Relaxed surfaces of YCuO2 (P63/mmc)

Miller indices refer to the conventional cell with roughly a = 3.5 Å, c = 22.8 Å. A slab's termination, or an adsorbate's site, needn't be the most stable one. Unless it was free, the lattice is the bulk crystal's, which may come from another functional.

A (21-32) slab (36 Cu, 72 O and 36 Y atoms), relaxed in r2SCAN+U:
144
Lattice="9.3247 0 0 -2.6642 22.952 0 0 0 26.411" pbc="T T F"
O -0.389 13.188 7.925
O 8.264 3.748 8.281
Cu 8.426 5.553 8.456
Y 1.341 14.196 8.501
O -0.1 20.773 8.537
O -0.736 7.371 8.602
Y 0.766 2.626 8.67
Cu -0.116 22.585 8.716
O 2.548 1.44 8.822
O 3.384 15.034 8.764
Cu 3.468 16.825 8.989
Y 1.776 19.778 9.012
O 3.578 18.628 9.146
Y 1.051 8.397 9.168
O 5.562 12.402 9.34
Cu 4.481 10.892 9.398
Y 7.507 13.449 9.426
O 4.859 3.643 9.484
O 2.987 9.579 9.537
Y 6.83 2.827 9.676
Cu 4.986 5.436 9.651
O 5.131 7.236 9.735
O 8.746 1.498 9.901
O 5.887 20.822 9.867
Cu 5.999 22.618 9.936
O 0.054 15.022 10.022
Y -1.495 19.926 10.004
Y 7.086 8.006 10.122
Cu 2.21 11.183 10.087
O 2.059 12.995 10.157
Cu 0.257 16.817 10.205
O 0.454 18.631 10.27
Y 4.243 13.869 10.411
O 1.482 3.497 10.492
Y 3.54 2.325 10.601
Cu 1.601 5.326 10.635
O -0.267 9.218 10.622
O 1.759 7.163 10.743
O 2.495 20.655 10.829
O 6.284 14.794 10.903
Y 4.549 19.48 10.944
Cu 2.725 22.477 10.948
O 5.58 1.345 10.98
Cu -0.51 10.964 11.08
Cu 6.461 16.619 11.133
Y 3.827 8.195 11.185
O 6.579 18.455 11.302
O -1.005 12.697 11.353
O 7.519 3.395 11.673
O 5.827 9.136 11.715
Cu 7.641 5.201 11.819
Y 0.886 13.921 11.828
O 7.758 7.008 11.944
Y 0.151 2.233 11.973
Cu 5.366 10.897 12.02
O -0.796 20.558 11.981
Cu -0.654 22.378 12.071
O 2.159 1.237 12.171
O 2.961 14.776 12.182
Cu 3.087 16.587 12.333
Y 1.172 19.409 12.315
O 4.924 12.652 12.39
Y 0.41 8.027 12.501
O 3.18 18.4 12.514
O 4.169 3.245 12.689
Cu 4.325 5.07 12.777
Y 6.895 13.663 12.832
O 2.404 9.007 12.887
Y 6.155 2.2 13.049
O 4.462 6.891 12.959
O 5.189 20.426 13.033
Cu 1.998 10.78 13.205
Cu 5.328 22.256 13.205
O 8.132 1.135 13.378
Y -2.159 19.36 13.362
O 1.592 12.554 13.524
O -0.465 14.67 13.452
Y 6.426 7.897 13.579
Cu -0.329 16.491 13.634
O -0.173 18.315 13.722
O 0.816 3.16 13.897
Y 3.586 13.533 13.91
O -0.928 8.909 14.021
Y 2.824 2.151 14.096
Cu 0.91 4.973 14.078
O 1.035 6.784 14.229
O 1.837 20.323 14.24
Cu 1.986 22.134 14.34
O 4.792 1.002 14.429
Cu 7.955 10.664 14.391
Y 3.845 19.327 14.438
O 5.563 14.553 14.467
Y 3.111 7.639 14.583
Cu 5.68 16.36 14.592
O 7.494 12.425 14.696
O 5.802 18.165 14.738
O 6.742 3.105 15.109
O 5.001 8.863 15.058
Y 0.169 13.366 15.226
Cu 6.86 4.941 15.278
Cu 4.507 10.596 15.331
O -1.584 20.216 15.431
Y 8.772 2.081 15.467
O 7.037 6.766 15.508
Cu -1.392 22.035 15.463
O 1.501 0.905 15.582
O 2.237 14.397 15.668
O 4.264 12.343 15.789
Cu 2.395 16.235 15.776
Y 0.456 19.236 15.81
O 2.514 18.063 15.919
Y -0.247 7.692 16
O 3.542 2.93 16.141
Cu 3.74 4.743 16.206
O 1.937 8.565 16.254
Cu 1.786 10.377 16.324
Y 6.235 13.555 16.289
Y 5.491 1.634 16.407
O 3.943 6.539 16.389
O 7.434 0.738 16.544
O 4.575 20.063 16.51
Cu 4.657 21.894 16.475
O -1.134 14.324 16.676
Y 6.491 18.733 16.735
Cu -0.99 16.124 16.76
O 1.009 11.981 16.874
O -0.862 17.917 16.927
Y 5.814 8.111 16.985
Cu -0.485 10.668 17.013
O 7.759 9.158 17.071
Y 2.946 13.163 17.243
O 0.419 2.932 17.265
Y 2.221 1.782 17.399
Cu 0.528 4.736 17.422
O 0.612 6.527 17.647
O 1.448 20.12 17.589
Y 3.23 18.935 17.741
Cu 1.448 21.928 17.695
O 4.732 14.19 17.809
O 4.097 0.788 17.874
Y 2.655 7.365 17.91
Cu 4.895 16.007 17.955
O 5.057 17.813 18.13
O 4.386 8.372 18.486
